Relaxed structures: Fm-3m ScS(100) on Pm-3m LuMg(100)

1 cell of ScS(100) on 1 of LuMg(100), with [01-1] along [010]; the film is strained by +0.8% and +0.8% in the plane and +0.0% along its normal. The learned potential PET-MAD placed the film on the substrate, for up to three pairs of terminations. DFT then relaxed up to 6 Å on each side of the interface, with the rest of the substrate held and the rest of the film rigid, and the same atoms of each slab alone.

The interface (4 Lu, 4 Mg, 5 S and 5 Sc atoms), relaxed in r2SCAN+rVV10:
18
Lattice="3.7097 0 0 0 3.7097 0 0 0 40.32" pbc="T T F"
Mg 1.855 1.851 7.224
Lu 0.001 3.709 9.124
Mg 1.857 1.853 10.973
Lu 0 0 12.789
Mg 1.855 1.855 14.643
Lu 0 0 16.47
Mg 1.854 1.855 18.337
Lu 3.709 0.001 20.11
S 3.709 0.001 22.693
Sc 1.854 1.856 22.653
Sc 3.709 0.001 25.213
S 1.854 1.856 25.226
S 3.708 0.001 27.81
Sc 1.854 1.856 27.81
S 1.852 1.851 30.351
Sc 0 3.707 30.428
Sc 1.854 1.851 32.81
S 3.708 3.706 33.105

The slab of Pm-3m LuMg(100) alone (4 Lu and 4 Mg atoms), relaxed in r2SCAN+rVV10:
8
Lattice="3.7097 0 0 0 3.7097 0 0 0 25.92" pbc="T T F"
Mg 1.855 1.851 6.514
Lu 0.001 3.709 8.414
Mg 1.857 1.853 10.263
Lu 0 0 12.078
Mg 1.855 1.855 13.933
Lu 0 0 15.784
Mg 1.854 1.856 17.629
Lu 3.709 0.001 19.399

The strained slab of Fm-3m ScS(100) alone (5 S and 5 Sc atoms), relaxed in r2SCAN+rVV10:
10
Lattice="3.7097 0 0 0 3.7097 0 0 0 24" pbc="T T F"
S 3.705 0.002 6.688
Sc 1.85 1.857 7.024
Sc 3.706 0.003 9.368
S 1.851 1.857 9.463
S 3.706 0.005 12.003
Sc 1.851 1.86 12.003
S 1.85 1.855 14.543
Sc 3.707 0.002 14.621
Sc 1.851 1.855 17.002
S 3.706 0 17.297

The interface (4 Lu, 4 Mg, 5 S and 5 Sc atoms), relaxed in r2SCAN+rVV10:
18
Lattice="3.7097 0 0 0 3.7097 0 0 0 40.32" pbc="T T F"
Lu 0.003 0.003 7.347
Mg 1.857 1.858 9.171
Lu 3.707 0.002 10.997
Mg 1.855 1.855 12.823
Lu 0 0 14.678
Mg 1.854 1.854 16.479
Lu 3.708 3.709 18.293
Mg 1.852 1.853 20.152
Sc 3.705 3.707 22.357
S 1.85 1.853 22.648
S 3.705 3.707 25.075
Sc 1.85 1.852 25.201
S 1.85 1.852 27.724
Sc 3.705 3.707 27.724
Sc 1.851 1.849 30.342
S 3.704 3.703 30.264
Sc 3.705 3.702 32.724
S 1.85 1.847 33.019

The slab of Pm-3m LuMg(100) alone (4 Lu and 4 Mg atoms), relaxed in r2SCAN+rVV10:
8
Lattice="3.7097 0 0 0 3.7097 0 0 0 25.92" pbc="T T F"
Lu 0.003 0.003 6.515
Mg 1.857 1.858 8.338
Lu 3.707 0.002 10.165
Mg 1.855 1.855 11.991
Lu 0 0 13.845
Mg 1.854 1.855 15.661
Lu 3.709 0 17.534
Mg 1.854 1.855 19.494
